Relaxed crystal structures

SrBiO2Br (Cmcm), relaxed in r2SCAN+rVV10:
{"group": "Cmcm", "cell": {"a": 5.771, "b": 12.681, "c": 5.655}, "sites": [["Sr", "4c", 0, 0.1046, 0.25], ["Bi", "4c", 0, 0.4201, 0.25], ["O", "8e", 0.2675, 0, 0], ["Br", "4c", 0, 0.755, 0.25]]}

BaAsO2I (Ama2), relaxed in r2SCAN+rVV10:
{"group": "Ama2", "cell": {"a": 5.299, "b": 15.481, "c": 5.639}, "sites": [["Ba", "4b", 0.25, 0.1036, 0], ["As", "4b", 0.25, 0.4283, 0.009], ["O", "4a", 0, 0, 0.6359], ["O", "4b", 0.25, 0.4522, 0.7127], ["I", "4b", 0.25, 0.232, 0.4915]]}

CaBiO2Br (P21/m), relaxed in r2SCAN+rVV10:
{"group": "P2_1/m", "cell": {"a": 7.82, "b": 4.038, "c": 6.834, "beta": 106.7}, "sites": [["Ca", "2e", 0.9132, 0.25, 0.1616], ["Bi", "2e", 0.4163, 0.25, 0.1727], ["O", "2e", 0.1429, 0.25, 0.0146], ["O", "2e", 0.6029, 0.25, 0.978], ["Br", "2e", 0.2168, 0.25, 0.5531]]}

CaBiO2Br (P21/m), relaxed in r2SCAN+rVV10:
{"group": "P2_1/m", "cell": {"a": 7.772, "b": 4.118, "c": 6.673, "beta": 104.75}, "sites": [["Ca", "2e", 0.9183, 0.25, 0.1621], ["Bi", "2e", 0.4069, 0.25, 0.1699], ["O", "2e", 0.1437, 0.25, -0.0098], ["O", "2e", 0.5998, 0.25, 0.9748], ["Br", "2e", 0.8076, 0.25, 0.5565]]}

CaBiO2Br (C2/m), relaxed in r2SCAN+rVV10:
{"group": "C2/m", "cell": {"a": 12.951, "b": 3.959, "c": 7.879, "beta": 106.99}, "sites": [["Ca", "4i", 0.1632, 0, 0.0795], ["Bi", "4i", 0.1599, 0, 0.5882], ["O", "4i", 0.2456, 0, 0.8589], ["O", "4i", 0.2562, 0, 0.3925], ["Br", "4i", 0.4987, 0, 0.2212]]}

CaSbO2I (P21/m), relaxed in r2SCAN+rVV10:
{"group": "P2_1/m", "cell": {"a": 7.591, "b": 4.101, "c": 7.221, "beta": 104.1}, "sites": [["Ca", "2e", 0.9199, 0.25, 0.159], ["Sb", "2e", 0.406, 0.25, 0.1443], ["O", "2e", 0.1524, 0.25, 0.9873], ["O", "2e", 0.5916, 0.25, 0.9719], ["I", "2e", 0.7945, 0.25, 0.5598]]}

Ba(NO2)I (Pnma), relaxed in r2SCAN+rVV10:
{"group": "Pnma", "cell": {"a": 8.923, "b": 5.305, "c": 9.72}, "sites": [["Ba", "4c", 0.2537, 0.25, 0.1471], ["N", "4c", 0.088, 0.25, 0.4198], ["O", "8d", 0.1529, 0.0507, 0.4535], ["I", "4c", 0.0333, 0.25, 0.8293]]}

RaBiO2Br (I41/amd), relaxed in r2SCAN+rVV10:
{"group": "I4_1/amd", "origin": 2, "cell": {"a": 5.917, "c": 27.357}, "sites": [["Ra", "8e", 0, 0.25, 0.0587], ["Bi", "8e", 0, 0.25, 0.535], ["O", "16f", 0.2756, 0, 0], ["Br", "4a", 0, 0.75, 0.125], ["Br", "4b", 0, 0.25, 0.375]]}

RaBiO2Br (C2/m), relaxed in r2SCAN+rVV10:
{"group": "C2/m", "cell": {"a": 14.307, "b": 4.286, "c": 8.062, "beta": 103.5}, "sites": [["Ra", "4i", 0.1471, 0, 0.0867], ["Bi", "4i", 0.1682, 0, 0.5814], ["O", "4i", 0.243, 0, 0.8343], ["O", "4i", 0.2729, 0, 0.4225], ["Br", "4i", 0.4876, 0, 0.2368]]}
